Relaxed point defects in InScS3 (I41/amd)

Each is one defect in a periodic cell, named by the atoms that it adds and removes. Nearby atoms may have rearranged, and its site needn't be the most stable one. Unless it was free, the lattice is the bulk crystal's, which may come from another functional.

One interstitial In atom (In17S48Sc16, charge +3), loosely relaxed in r2SCAN:
81
Lattice="-7.6358 -7.6358 0 7.6358 -7.6358 0 -3.8179 -3.8179 16.0681" pbc="T T T"
S -1.836 -13.322 0.032
S 1.831 -13.326 0.033
S -1.835 -5.765 0.033
S 1.834 -5.763 0.033
In 3.834 -9.547 1.35
In -3.836 -9.546 1.351
S 0.001 -15.092 2.507
S -0.002 -3.999 2.508
Sc -1.833 -13.43 2.64
Sc 1.833 -13.425 2.644
S -0.001 -11.569 2.557
S -0.001 -7.524 2.56
Sc -1.833 -5.668 2.641
Sc 1.827 -5.666 2.645
S -3.798 -11.611 2.743
S -3.796 -7.484 2.746
S 3.794 -7.483 2.743
S -3.84 -3.973 2.745
In -0.002 -9.547 3.985
S -2.069 -13.34 5.228
S 2.068 -5.753 5.23
S -5.567 -5.703 5.229
S -2.07 -5.749 5.228
Sc -3.885 -11.374 5.331
Sc 3.878 -11.373 5.333
Sc -3.879 -7.715 5.336
Sc 3.883 -7.719 5.331
S -2.027 -9.546 5.408
S 2.024 -9.543 5.407
S -5.551 -9.543 5.461
S 5.553 -9.546 5.461
In -0.001 -13.378 6.614
In -0.003 -5.713 6.613
S -3.781 -11.378 7.936
S 3.785 -11.377 7.938
S -3.78 -7.709 7.94
S 3.785 -7.708 7.936
S -7.636 -11.375 8.049
In -5.713 -9.545 8.041
In 5.718 -9.542 8.04
S 0.004 -11.354 8.051
S -7.631 -7.713 8.053
S 0 -7.738 8.05
In -1.917 -9.546 8.169
In 1.92 -9.542 8.164
In -3.813 -13.36 9.472
In -3.815 -5.723 9.474
S -5.846 -9.55 10.571
S -9.423 -9.541 10.57
S -5.918 -13.36 10.743
S -1.711 -13.364 10.744
Sc -7.644 -11.304 10.687
Sc 0.007 -11.314 10.715
S -1.779 -9.546 10.669
S 1.787 -9.542 10.665
Sc -7.626 -7.787 10.691
Sc 0 -7.773 10.716
S 1.73 -13.365 10.764
S -1.725 -5.726 10.764
S 0 -15.099 13.27
Sc -5.593 -13.358 13.314
Sc -2.044 -13.367 13.317
S -7.639 -11.624 13.269
S 0.001 -11.638 13.287
S -0.003 -7.448 13.286
Sc -5.584 -5.737 13.348
Sc -2.056 -5.718 13.349
S -3.823 -15.143 13.367
S -3.815 -11.582 13.369
S -3.815 -7.513 13.462
S -3.825 -3.942 13.462
In -7.639 -9.543 14.571
In -0.002 -9.542 14.568
In -3.819 -15.278 15.868
In -3.819 -11.445 15.871
S -5.627 -13.361 15.984
S -2.008 -13.364 15.985
In 3.812 -11.438 15.992
In -3.816 -7.652 15.993
S -5.643 -5.731 15.988
S -1.995 -5.724 15.989

One interstitial In atom (In17S48Sc16, charge +1), relaxed in r2SCAN:
81
Lattice="-7.6358 -7.6358 0 7.6358 -7.6358 0 -3.8179 -3.8179 16.0681" pbc="T T T"
In 0.006 -3.816 0.007
In 0 -0.006 0.008
S -1.831 -13.321 0.063
S 1.832 -13.322 0.064
S -1.83 -5.77 0.06
S 1.832 -5.773 0.069
In -3.799 -9.545 1.408
In 3.816 -9.545 1.407
S 0.003 -15.132 2.562
S 0.008 -11.59 2.551
S 0.007 -7.498 2.55
S 0.001 -3.96 2.562
Sc -1.836 -13.418 2.689
Sc 1.849 -13.419 2.686
Sc -1.842 -5.674 2.684
Sc 1.851 -5.668 2.69
S -3.792 -11.625 2.783
S -3.794 -7.467 2.785
S 3.806 -7.462 2.779
S -3.834 -3.991 2.782
In -0.004 -9.544 3.993
S -2.054 -13.345 5.269
Sc -3.863 -11.389 5.341
Sc 3.873 -11.387 5.342
Sc -3.859 -7.698 5.346
Sc 3.876 -7.7 5.338
S -5.564 -5.709 5.267
S -2.055 -5.744 5.266
S 2.074 -5.744 5.269
S -5.561 -9.543 5.472
S -2.026 -9.545 5.471
S 2.037 -9.543 5.457
S 5.572 -9.545 5.465
In 0.01 -13.367 6.649
In 0.009 -5.728 6.648
S -3.783 -11.382 7.969
S 3.78 -11.375 7.97
In -5.727 -9.549 8.032
In 5.72 -9.544 8.032
S -3.782 -7.707 7.974
S 3.778 -7.715 7.966
S -7.647 -11.372 8.086
S -0.005 -11.342 8.107
S -0.012 -7.753 8.109
S -7.637 -7.721 8.087
In -1.93 -9.548 8.208
In 1.912 -9.545 8.195
In -3.822 -13.365 9.491
In -3.825 -5.723 9.497
S -5.853 -9.554 10.587
S -9.429 -9.541 10.593
Sc -7.653 -11.304 10.708
Sc 0.008 -11.312 10.749
S -1.79 -9.551 10.722
S 1.783 -9.539 10.71
Sc -7.63 -7.792 10.709
S -5.929 -13.363 10.764
S -1.715 -13.364 10.765
S 1.729 -13.366 10.806
Sc -0.011 -7.777 10.75
S -1.741 -5.727 10.804
S 0.006 -15.108 13.288
Sc -5.592 -13.362 13.34
Sc -2.038 -13.373 13.348
S -7.634 -11.621 13.287
S 0.004 -11.638 13.316
S 0 -7.453 13.316
S -3.818 -15.151 13.368
S -3.809 -11.583 13.371
Sc -5.58 -5.737 13.399
Sc -2.05 -5.716 13.404
S -3.808 -7.512 13.519
S -3.819 -3.941 13.519
In -7.638 -9.548 14.617
In -0.004 -9.546 14.62
In -3.817 -15.286 15.88
In -3.815 -11.443 15.883
S -5.602 -13.362 15.962
S -2.024 -13.367 15.971
S -5.649 -5.733 16.004
S -1.977 -5.724 16.01

One interstitial In atom (In17S48Sc16, charge +2, atomic moments summing to 0.6 μB), loosely relaxed in r2SCAN:
81
Lattice="-7.6358 -7.6358 0 7.6358 -7.6358 0 -3.8179 -3.8179 16.0681" pbc="T T T"
S -1.83 -13.322 0.061
S 1.833 -13.323 0.061
S -1.83 -5.77 0.058
S 1.834 -5.77 0.064
In -3.815 -9.545 1.396
In 3.826 -9.545 1.395
S 0.004 -15.113 2.551
S 0.006 -11.576 2.569
S 0.004 -7.513 2.569
S 0 -3.979 2.551
Sc -1.831 -13.421 2.68
Sc 1.843 -13.419 2.678
Sc -1.837 -5.673 2.676
Sc 1.841 -5.667 2.681
S -3.793 -11.618 2.778
S -3.794 -7.476 2.781
S 3.803 -7.472 2.777
S -3.835 -3.981 2.778
In -0.002 -9.545 4.006
S -2.064 -13.339 5.264
Sc -3.878 -11.379 5.349
Sc 3.881 -7.71 5.35
S -5.568 -5.705 5.263
S -2.062 -5.748 5.261
S 2.07 -5.75 5.264
Sc 3.876 -11.381 5.351
S 2.03 -9.544 5.45
Sc -3.871 -7.706 5.355
S -5.559 -9.541 5.48
S -2.027 -9.545 5.454
S 5.562 -9.547 5.479
In 0.004 -13.374 6.646
In 0.002 -5.72 6.645
S -3.784 -11.383 7.967
S 3.781 -11.38 7.97
In -5.72 -9.548 8.049
S -3.783 -7.707 7.971
S 3.779 -7.709 7.967
S -7.643 -11.373 8.083
S -0.001 -11.348 8.094
In 5.715 -9.542 8.051
S -7.634 -7.719 8.085
S -0.007 -7.746 8.094
In -1.927 -9.547 8.203
In 1.917 -9.545 8.196
In -3.817 -13.363 9.499
In -3.818 -5.725 9.502
S -5.849 -9.553 10.592
S -9.424 -9.54 10.595
Sc -7.647 -11.304 10.712
Sc 0.01 -11.314 10.748
S -1.783 -9.55 10.71
S 1.785 -9.541 10.704
Sc -7.626 -7.789 10.714
Sc -0.005 -7.776 10.748
S -5.923 -13.362 10.771
S -1.712 -13.365 10.772
S 1.732 -13.366 10.802
S -1.732 -5.727 10.803
S 0.005 -15.106 13.294
Sc -5.592 -13.361 13.344
Sc -2.039 -13.372 13.35
S -7.635 -11.623 13.293
S 0.004 -11.639 13.317
S -0.001 -7.453 13.318
S -3.819 -15.147 13.381
S -3.811 -11.586 13.383
Sc -5.579 -5.737 13.39
Sc -2.052 -5.717 13.394
S -3.809 -7.512 13.51
S -3.821 -3.943 13.51
In -7.637 -9.547 14.61
In -0.001 -9.546 14.611
In -3.816 -15.281 15.888
In -3.814 -11.447 15.89
S -5.615 -13.362 15.99
S -2.012 -13.365 15.994
S -5.646 -5.732 16.013
S -1.982 -5.726 16.016
In -3.814 -7.643 16.054
In -3.817 -3.817 16.055

S in place of one Sc atom (In16S49Sc15, charge +1), loosely relaxed in r2SCAN:
80
Lattice="-7.6358 -7.6358 0 7.6358 -7.6358 0 -3.8179 -3.8179 16.0681" pbc="T T T"
S -1.839 -13.376 0.036
S 1.841 -13.37 0.029
S -1.84 -5.742 0.031
S 1.838 -5.736 0.04
In -3.821 -9.535 1.438
In 3.821 -9.544 1.465
S 0.01 -15.133 2.55
S -0.004 -11.585 2.529
S 0.002 -7.503 2.544
S 0.005 -3.958 2.54
Sc -1.764 -13.358 2.667
Sc 1.772 -13.347 2.663
Sc -1.768 -5.731 2.663
Sc 1.775 -5.722 2.671
S -3.819 -11.614 2.771
S -3.83 -7.457 2.764
S 3.835 -7.454 2.771
S -3.806 -3.987 2.78
S -2.073 -13.329 5.269
Sc -3.816 -11.286 5.35
S -2.043 -9.51 5.317
S 2.052 -9.518 5.318
Sc 3.844 -7.753 5.348
Sc -3.839 -7.747 5.345
S -5.558 -5.687 5.269
S -2.094 -5.713 5.264
S 2.102 -5.71 5.268
Sc 3.83 -11.29 5.357
S -5.594 -9.527 5.493
S 5.603 -9.526 5.493
In 0.002 -13.309 6.596
In 0.003 -5.761 6.565
In -1.851 -9.423 7.816
In 1.85 -9.428 7.817
In -1.908 -17.163 8.035
S -3.694 -11.287 8.022
S 3.699 -11.286 8.024
In -5.723 -9.531 8.034
S -3.782 -7.673 8
S 3.781 -7.675 7.999
S -7.637 -11.404 8.054
S -0.002 -11.294 8.139
S 0.003 -7.723 8.106
S -7.634 -7.648 8.085
In -3.85 -13.299 9.488
In -3.786 -5.662 9.49
S -9.416 -9.537 10.572
S -5.856 -9.536 10.571
Sc -7.636 -11.36 10.678
Sc -7.637 -7.801 10.698
S -1.747 -13.365 10.806
S 1.746 -13.366 10.805
S -5.872 -13.309 10.803
Sc 0 -11.498 10.75
S -1.764 -5.673 10.804
S -1.634 -9.473 10.857
S 1.633 -9.472 10.853
S -0.002 -8.268 11.05
S 0.002 -7.589 13.186
S 0.001 -15.139 13.281
Sc -5.52 -13.29 13.305
S -7.64 -11.653 13.275
S -0.004 -11.677 13.302
Sc -2.119 -5.663 13.306
Sc -2.031 -13.409 13.419
Sc -5.606 -5.77 13.417
S -3.821 -15.135 13.482
S -3.752 -11.57 13.497
S -3.823 -7.503 13.487
S -3.881 -3.936 13.498
In -7.632 -9.583 14.614
In -0.002 -9.64 14.667
In -3.824 -15.276 16.041
S -5.699 -13.395 15.953
S -1.965 -13.371 16.025
S -1.941 -5.763 15.955
S -5.667 -5.733 16.025
In -3.84 -11.483 16.062
In -3.817 -7.638 16.052
In -3.794 -3.844 16.066

S in place of one Sc atom (In16S49Sc15, charge -1), loosely relaxed in r2SCAN:
80
Lattice="-7.6358 -7.6358 0 7.6358 -7.6358 0 -3.8179 -3.8179 16.0681" pbc="T T T"
In -0.017 -15.232 0.014
S 1.842 -13.321 0.045
In 0.014 -7.599 0.016
S -1.848 -5.689 0.05
In 0.026 -3.782 0.005
S -1.847 -13.354 0.057
S 1.844 -5.721 0.061
In -3.823 -9.517 1.416
In 3.819 -9.525 1.454
S -0.002 -15.099 2.586
S 0.002 -11.557 2.55
S 0.003 -7.465 2.588
S 0.001 -3.932 2.563
Sc -1.765 -13.33 2.669
Sc 1.768 -13.334 2.661
Sc -1.773 -5.706 2.663
Sc 1.775 -5.7 2.673
S -3.818 -11.59 2.762
S -3.829 -7.436 2.757
S 3.835 -7.437 2.766
S -3.815 -3.963 2.778
S -2.077 -13.325 5.245
S -5.561 -5.686 5.242
S -2.103 -5.699 5.239
S 2.116 -5.694 5.242
Sc -3.817 -11.278 5.349
S -2.046 -9.494 5.348
Sc -3.849 -7.734 5.34
Sc 3.853 -7.743 5.349
Sc 3.826 -11.288 5.358
S 2.052 -9.505 5.352
S -5.594 -9.522 5.463
S 5.6 -9.526 5.467
In 0.004 -5.768 6.523
In -0.001 -13.342 6.586
In -1.82 -9.4 7.847
In 1.827 -9.399 7.848
S -7.631 -11.403 8.018
S -3.748 -11.325 7.976
S 3.754 -11.33 7.978
In -5.715 -9.548 8.026
S -3.827 -7.652 7.96
S 3.836 -7.653 7.964
In -1.912 -1.917 8.027
S 0.002 -11.373 8.052
S -7.634 -7.689 8.071
S 0.003 -7.637 8.072
In -3.87 -13.297 9.501
In -3.76 -5.666 9.505
S -1.746 -9.686 10.446
S 1.762 -9.696 10.441
S -9.412 -9.596 10.564
S -5.86 -9.592 10.564
Sc 0.001 -11.502 10.749
Sc -7.635 -11.435 10.651
Sc -7.639 -7.849 10.697
S -5.88 -13.376 10.825
S -1.747 -13.433 10.807
S 1.747 -13.439 10.807
S -1.749 -5.743 10.828
S 0.013 -8.796 11.129
S -0.004 -15.109 13.283
S -7.636 -11.584 13.256
S -0.004 -11.646 13.322
Sc -5.616 -13.352 13.362
Sc -2.067 -13.377 13.409
Sc -5.575 -5.748 13.408
Sc -2.019 -5.716 13.366
S -3.833 -15.142 13.517
S -3.799 -11.586 13.528
S -3.806 -7.507 13.524
S -3.841 -3.955 13.527
S -0.001 -7.268 13.732
In -7.639 -9.544 14.616
In -0.005 -9.515 14.607
S -5.628 -13.273 16.05
S -1.966 -13.344 16.033
S -5.668 -5.714 16.034
In -3.847 -15.231 16.063
S -2.016 -5.642 16.051

S in place of one Sc atom (In16S49Sc15, charge -3), loosely relaxed in r2SCAN:
80
Lattice="-7.6358 -7.6358 0 7.6358 -7.6358 0 -3.8179 -3.8179 16.0681" pbc="T T T"
S 1.824 -13.363 0.023
In 0.067 -7.622 0.008
S 1.872 -5.736 0.023
S -1.839 -5.72 0.053
In 3.842 -9.56 1.422
In -3.835 -9.505 1.373
S -0.015 -11.594 2.499
S 0.008 -3.956 2.531
S -0.015 -15.125 2.553
Sc -1.784 -13.361 2.589
S 0.027 -7.486 2.573
Sc 1.775 -13.363 2.66
S -3.817 -11.607 2.7
S 3.824 -7.468 2.739
Sc -1.774 -5.744 2.677
Sc 1.788 -5.716 2.665
S -3.829 -7.452 2.753
S -3.807 -3.99 2.766
S -2.053 -13.353 5.192
S -5.556 -5.702 5.225
S -2.055 -5.736 5.243
S 2.08 -5.737 5.227
Sc -3.806 -11.319 5.312
Sc 3.834 -7.758 5.348
Sc 3.838 -11.288 5.383
S -5.585 -9.572 5.381
S -2.022 -9.556 5.358
S 2.067 -9.526 5.421
S 5.618 -9.522 5.353
Sc -3.819 -7.801 5.438
In 0.015 -13.302 6.596
In -0.001 -5.869 6.64
S -3.788 -11.443 7.887
S 3.867 -11.374 7.928
In -1.89 -9.363 7.911
S -3.808 -7.678 7.94
S 3.868 -7.671 7.949
In -1.875 -1.955 7.906
S -7.563 -11.397 7.988
In -5.596 -9.492 7.976
In 1.955 -9.542 8.021
S -7.627 -7.709 8.007
S 0.002 -11.348 8.078
S 0.06 -7.74 8.215
In -3.841 -13.326 9.498
S -2.284 -10.09 10.393
S -9.397 -9.56 10.509
S -5.896 -9.567 10.529
Sc -7.6 -11.436 10.62
S 2.093 -9.804 10.619
Sc -7.55 -7.73 10.633
In -3.776 -3.865 10.633
S -5.88 -13.378 10.802
S -1.725 -13.443 10.801
S 1.717 -13.345 10.806
Sc -0.045 -11.272 10.789
S -1.938 -5.51 10.755
S -1.023 -9.004 11.598
S 0.01 -15.196 13.25
S -7.611 -11.597 13.234
Sc -5.561 -13.332 13.318
Sc -5.593 -5.858 13.293
Sc -1.952 -5.811 13.264
Sc -2.014 -13.43 13.379
S 0.046 -11.804 13.381
S -3.819 -4.02 13.434
S -3.821 -15.166 13.488
S -3.725 -11.598 13.523
S -3.772 -7.57 13.519
S 0.11 -7.197 13.777
In -0.182 -9.538 14.287
In -7.626 -9.594 14.629
In -3.914 -15.291 16.017
S -1.962 -13.412 16.024
S -5.604 -13.262 16.036
S 1.902 -9.583 16.021
S -5.649 -5.751 15.984
S -2.028 -5.622 15.984
In 3.744 -11.418 16.063
In -3.773 -7.623 16.05

S in place of one Sc atom (In16S49Sc15, charge -2, atomic moments summing to 0.7 μB), loosely relaxed in r2SCAN:
80
Lattice="-7.6358 -7.6358 0 7.6358 -7.6358 0 -3.8179 -3.8179 16.0681" pbc="T T T"
S -1.823 -13.399 0.048
S 1.838 -13.372 0.034
In -7.634 -7.645 0.049
S -1.853 -5.729 0.042
S 1.831 -5.755 0.053
In 3.844 -9.556 1.445
In -3.834 -9.524 1.421
S -0.001 -11.589 2.536
S -0.01 -3.966 2.525
S 0.007 -15.129 2.599
S -0.01 -7.513 2.553
Sc -1.769 -13.364 2.676
Sc 1.782 -13.352 2.681
S -3.835 -11.643 2.702
S -3.839 -7.453 2.748
S 3.824 -7.462 2.748
Sc -1.787 -5.746 2.678
Sc 1.756 -5.741 2.67
S -3.808 -3.987 2.779
S -2.06 -13.352 5.239
S -2.056 -9.581 5.216
S 2.063 -5.751 5.228
S -5.561 -5.702 5.249
S -2.076 -5.743 5.239
Sc -3.85 -11.337 5.307
S 5.621 -9.513 5.348
Sc 3.843 -11.288 5.406
S -5.615 -9.587 5.382
S 2.068 -9.527 5.408
Sc -3.854 -7.811 5.41
Sc 3.826 -7.763 5.352
In 0.013 -13.304 6.623
In -0.017 -5.844 6.626
In -1.889 -9.371 7.722
S -3.783 -11.441 7.889
S -3.776 -7.678 7.925
In -1.871 -1.96 7.898
S -7.559 -11.396 8.011
In -5.578 -9.479 7.985
In 1.99 -9.546 8.006
S -7.619 -7.706 8.042
S 3.876 -7.669 7.953
S -3.753 -3.763 7.957
S -0.033 -11.311 8.091
S 0.053 -7.77 8.143
In -3.842 -13.339 9.493
S -2.232 -9.97 10.358
S -9.376 -9.556 10.515
S -5.88 -9.562 10.543
Sc -7.589 -11.442 10.638
S 2.114 -9.815 10.603
Sc -7.533 -7.707 10.669
In -3.716 -3.829 10.658
S -5.889 -13.4 10.794
S -1.732 -13.415 10.81
S 1.712 -13.323 10.823
Sc -0.026 -11.295 10.788
S -1.935 -5.519 10.771
S -0.79 -8.865 11.152
S -0.016 -15.152 13.279
Sc -5.608 -13.399 13.314
S -7.625 -11.627 13.258
Sc -5.635 -5.795 13.311
Sc -1.994 -5.792 13.277
Sc -2.05 -13.389 13.381
S -0.016 -11.654 13.366
S -3.813 -15.167 13.51
S -3.81 -11.616 13.514
S -3.816 -7.538 13.503
S -3.834 -3.991 13.472
S 0.023 -7.389 13.553
In -7.631 -9.588 14.609
In -0.003 -9.548 14.637
S -1.955 -13.384 16.022
S -5.658 -13.344 16.011
In -3.804 -7.637 16.04
S -5.656 -5.724 15.989
S -1.999 -5.682 15.983
In -3.832 -15.267 16.054
In -3.824 -11.469 16.063

S in place of one In atom (In15S49Sc16, charge +1), relaxed in r2SCAN:
80
Lattice="-7.6358 -7.6358 0 7.6358 -7.6358 0 -3.8179 -3.8179 16.0681" pbc="T T T"
In 0.016 -11.475 0.012
In -0.009 -7.648 0.004
S 7.605 -7.649 0.007
S -5.899 -5.905 0.029
S 5.901 -5.915 0.029
S -1.885 -5.705 0.037
S 1.889 -5.717 0.041
In -3.853 -9.5 1.459
In 3.85 -9.495 1.472
S -0.009 -15.163 2.397
S 0.001 -11.6 2.543
S 0.001 -7.491 2.533
S 0.001 -3.932 2.512
Sc -1.776 -13.372 2.668
Sc 1.774 -13.374 2.66
S -3.811 -11.614 2.731
Sc -1.773 -5.715 2.664
Sc 1.774 -5.71 2.672
S -3.823 -3.977 2.731
S -3.817 -7.443 2.782
S 3.818 -7.44 2.792
S -2.072 -13.366 5.236
S -5.566 -5.735 5.231
S -2.084 -5.714 5.241
S 2.081 -5.718 5.246
Sc -3.819 -11.304 5.354
Sc 3.808 -11.305 5.355
Sc -3.81 -7.775 5.372
Sc 3.817 -7.776 5.38
S -5.589 -9.539 5.461
S -2.042 -9.544 5.471
S 2.04 -9.538 5.475
S 5.587 -9.544 5.466
In 0 -13.363 6.578
In -0.003 -5.729 6.57
S -3.817 -11.397 7.981
S 3.811 -11.393 7.982
In -5.729 -9.549 8.028
In -1.91 -9.544 8.033
In 1.908 -9.539 8.04
S -3.82 -7.694 7.985
S 3.82 -7.694 7.994
In -1.91 -1.91 8.033
S -7.64 -11.396 8.075
S 0 -11.395 8.078
S -7.633 -7.695 8.083
S -0.004 -7.69 8.086
In -3.819 -13.358 9.497
In -3.816 -5.726 9.486
S -5.861 -9.55 10.592
S -9.408 -9.547 10.601
S -1.779 -9.546 10.595
S 1.768 -9.549 10.606
Sc -7.636 -11.314 10.692
Sc -0.01 -11.314 10.691
Sc -7.631 -7.786 10.71
Sc -0.002 -7.784 10.713
S -5.901 -13.371 10.823
S -1.737 -13.374 10.823
S 1.745 -13.358 10.825
S -1.747 -5.722 10.832
S 0.002 -15.113 13.334
S -0.002 -11.651 13.278
S -7.635 -11.647 13.282
S -0.01 -7.477 13.337
Sc -5.593 -13.381 13.398
Sc -2.047 -13.374 13.4
Sc -5.594 -5.727 13.391
Sc -2.046 -5.711 13.403
S -3.817 -15.16 13.549
S -3.822 -11.601 13.539
S -3.817 -7.495 13.519
S -3.831 -3.939 13.667
In -7.673 -9.589 14.606
In 0.031 -9.594 14.597
S -5.704 -13.396 16.027
S -1.927 -13.385 16.029
In -3.8 -7.64 16.045
S -2.088 -5.553 16.038
S -5.546 -5.545 16.038

Sc in place of one S atom (In16S47Sc17, charge +1), relaxed in r2SCAN:
80
Lattice="-7.6358 -7.6358 0 7.6358 -7.6358 0 -3.8179 -3.8179 16.0681" pbc="T T T"
In -0.019 -11.457 0.009
In -7.628 -7.632 -0.001
In 0.017 -3.799 0.007
S -1.859 -13.372 0.061
S 1.856 -13.357 0.054
S -1.82 -5.763 0.053
S 1.818 -5.777 0.06
In -3.809 -9.497 1.431
In 3.803 -9.504 1.432
S 0.01 -3.914 2.546
S 0.005 -15.14 2.566
S -0.007 -11.587 2.565
S 0.001 -7.459 2.611
Sc -1.767 -13.38 2.675
Sc 1.764 -13.365 2.672
Sc -1.83 -5.613 2.683
Sc 1.843 -5.617 2.685
S -3.778 -11.568 2.795
S -3.801 -7.438 2.781
S 3.804 -7.449 2.784
S -3.853 -3.934 2.801
Sc -0.001 -7.832 5.013
S -2.006 -5.775 5.224
S 2.011 -5.767 5.22
S -2.077 -13.343 5.273
S -5.562 -5.699 5.272
Sc -3.844 -11.356 5.386
Sc 3.846 -11.363 5.39
Sc -3.824 -7.688 5.376
Sc 3.816 -7.693 5.375
S -5.51 -9.537 5.511
S 5.507 -9.537 5.516
S -1.913 -9.436 5.498
S 1.908 -9.442 5.504
In -0.001 -13.449 6.631
In 0.009 -6.025 7.278
S -3.672 -11.312 7.988
S 3.678 -11.309 7.994
S -3.701 -7.666 7.986
S 3.702 -7.67 7.987
S -7.637 -11.331 8.106
In -5.63 -9.561 8.092
In 5.638 -9.551 8.098
S -7.628 -7.792 8.079
S -0.004 -11.578 8.188
In -1.594 -9.389 8.172
In 1.619 -9.415 8.186
In -3.808 -13.312 9.467
In -3.83 -5.677 9.473
S -9.434 -9.557 10.636
S -5.83 -9.565 10.631
S -5.95 -13.439 10.729
Sc -7.639 -11.309 10.685
S -1.77 -9.618 10.737
Sc -7.624 -7.812 10.715
S -1.745 -13.435 10.823
S 1.756 -13.422 10.845
Sc -0.001 -11.415 10.768
S 1.764 -9.613 10.753
S -1.703 -5.789 10.754
Sc -0.009 -7.925 10.868
S 0.013 -15.145 13.305
Sc -5.595 -13.396 13.339
S -7.628 -11.654 13.281
Sc -2.048 -13.444 13.387
S -0.022 -11.7 13.35
S -3.81 -11.626 13.35
S -0.012 -7.479 13.368
Sc -5.587 -5.761 13.416
Sc -2.052 -5.725 13.374
S -3.845 -15.176 13.527
S -3.804 -7.524 13.536
S -3.824 -3.969 13.511
In -7.628 -9.592 14.617
In -0.01 -9.606 14.63
In -3.829 -11.43 15.846
S -5.638 -13.327 16.003
S -2.021 -13.338 16.029
S -5.665 -5.729 16.038
S -1.958 -5.715 16.014

Sc in place of one S atom (In16S47Sc17, charge +3), loosely relaxed in r2SCAN:
80
Lattice="-7.6358 -7.6358 0 7.6358 -7.6358 0 -3.8179 -3.8179 16.0681" pbc="T T T"
In 0.009 -15.217 0.012
In -0.009 -3.804 0.025
S -1.828 -13.284 0.106
S 1.836 -13.28 0.09
S -1.841 -5.73 0.129
S 1.828 -5.732 0.143
In -3.839 -9.512 1.432
In 3.839 -9.518 1.431
S 0.005 -15.06 2.589
S 0.006 -11.515 2.646
S -0.003 -7.518 2.648
S 0.001 -3.957 2.586
Sc -1.821 -13.386 2.717
Sc 1.833 -13.387 2.705
S -3.795 -11.575 2.817
S -3.794 -7.454 2.815
S 3.803 -7.453 2.811
Sc -1.823 -5.638 2.79
Sc 1.823 -5.639 2.798
S -3.84 -3.938 2.816
Sc 0.002 -9.513 4.1
S -2.067 -13.294 5.301
S -5.556 -5.653 5.295
S -2.047 -5.732 5.328
S 2.051 -5.734 5.329
Sc -3.959 -11.388 5.399
Sc -3.844 -7.638 5.403
Sc 3.851 -7.637 5.398
Sc -3.667 -3.742 5.397
S -5.541 -9.486 5.523
S 2.007 -9.522 5.549
S 5.552 -9.477 5.523
S -2 -9.525 5.551
In 0.008 -13.355 6.648
In 0.001 -6.306 7.185
S -3.856 -11.439 8.012
S -3.758 -7.726 8.012
S 3.764 -7.728 8.011
S -3.774 -3.801 8.01
S -7.635 -11.395 8.088
S 0.005 -11.299 8.112
In -9.473 -9.565 8.07
In -5.789 -9.571 8.071
S -7.628 -7.654 8.123
In -2.048 -9.691 8.201
In 2.054 -9.69 8.202
In -3.824 -13.42 9.56
In -3.807 -5.781 9.556
S -9.43 -9.473 10.616
S -5.838 -9.484 10.619
S -1.756 -9.448 10.647
S 1.76 -9.432 10.645
Sc -7.642 -11.218 10.669
S -5.945 -13.332 10.806
S -1.71 -13.296 10.812
S 1.735 -13.301 10.836
Sc 0.014 -11.27 10.791
Sc -7.626 -7.734 10.757
S -1.706 -5.695 10.827
Sc -0.008 -7.69 10.908
S 0.01 -15.053 13.342
S -7.647 -11.568 13.304
S 0.008 -11.572 13.338
S -3.834 -15.075 13.411
Sc -5.594 -13.263 13.397
Sc -2.038 -13.325 13.395
S -3.8 -11.524 13.444
S 0 -7.421 13.394
Sc -5.571 -5.7 13.43
Sc -2.057 -5.65 13.433
S -3.804 -7.465 13.548
S -3.824 -3.889 13.538
In -7.614 -9.511 14.641
In -0.024 -9.523 14.699
In -3.816 -15.246 15.914
In -3.824 -11.399 15.959
S -5.626 -13.328 16.053
S -2.01 -13.326 16.051
S -5.64 -5.682 16.06
S -1.992 -5.687 16.058

Sc in place of one S atom (In16S47Sc17, charge +5), relaxed in r2SCAN:
80
Lattice="-7.6358 -7.6358 0 7.6358 -7.6358 0 -3.8179 -3.8179 16.0681" pbc="T T T"
In 0.01 -15.249 0.037
S -1.816 -9.531 0.003
S 1.814 -9.528 0.004
S -1.776 -1.941 0.003
S -1.832 -13.316 0.142
S 1.846 -13.312 0.119
S -1.792 -5.688 0.183
S 1.772 -5.687 0.206
In -3.855 -9.575 1.422
In 3.852 -9.572 1.419
S 0.008 -15.096 2.612
Sc -1.815 -13.416 2.738
Sc 1.829 -13.413 2.717
S 0.004 -11.544 2.69
S -0.003 -7.536 2.662
S -3.79 -11.612 2.829
S -3.813 -7.518 2.828
S 3.819 -7.516 2.83
Sc -1.883 -5.715 2.832
Sc 1.88 -5.718 2.85
S -3.842 -3.97 2.827
S 0 -3.983 2.894
Sc 0 -9.527 4.129
S -2.045 -13.381 5.337
S -5.59 -5.739 5.325
S -2.076 -5.711 5.349
In -0.002 -3.536 5.345
Sc -3.845 -11.482 5.401
Sc -3.784 -7.608 5.407
Sc 3.785 -7.617 5.41
S 2.075 -5.72 5.36
Sc -3.794 -3.838 5.399
S -5.565 -9.579 5.532
S 5.569 -9.577 5.535
S -2.016 -9.55 5.591
S 2.012 -9.547 5.598
In 0.006 -13.385 6.72
S 0.003 -3.762 7.897
S -3.902 -11.518 8.017
S -3.773 -7.794 8.01
S 3.78 -7.799 8.015
S -3.727 -3.881 8.016
S 0.004 -11.321 8.137
In -9.487 -9.582 8.175
In -5.777 -9.58 8.168
S -7.632 -7.698 8.169
In -2.107 -9.804 8.257
In 2.114 -9.806 8.273
In -3.826 -13.49 9.587
In -3.797 -5.851 9.587
Sc -7.618 -11.282 10.729
S -9.408 -9.551 10.691
S -5.835 -9.547 10.684
S -1.759 -9.468 10.672
S 1.763 -9.469 10.686
S -5.95 -13.384 10.818
S -1.712 -13.342 10.831
S 1.723 -13.325 10.828
Sc 0 -11.301 10.819
Sc -7.623 -7.773 10.807
S -1.67 -5.731 10.81
Sc -0.001 -7.734 11.032
S -7.621 -11.562 13.323
S -3.803 -7.447 13.326
S -3.829 -15.099 13.44
S 0.021 -15.054 13.375
Sc -5.576 -13.289 13.423
Sc -2.041 -13.339 13.418
S -0.01 -11.568 13.377
Sc -5.586 -5.664 13.415
Sc -2.053 -5.618 13.417
S -3.802 -11.533 13.486
S -0.015 -7.413 13.483
S -3.827 -3.882 13.562
In -7.607 -9.497 14.673
In -0.036 -9.526 14.752
In -3.829 -7.675 15.787
In -3.815 -15.271 15.941
In -3.826 -11.444 16
S -2.039 -5.763 16.066
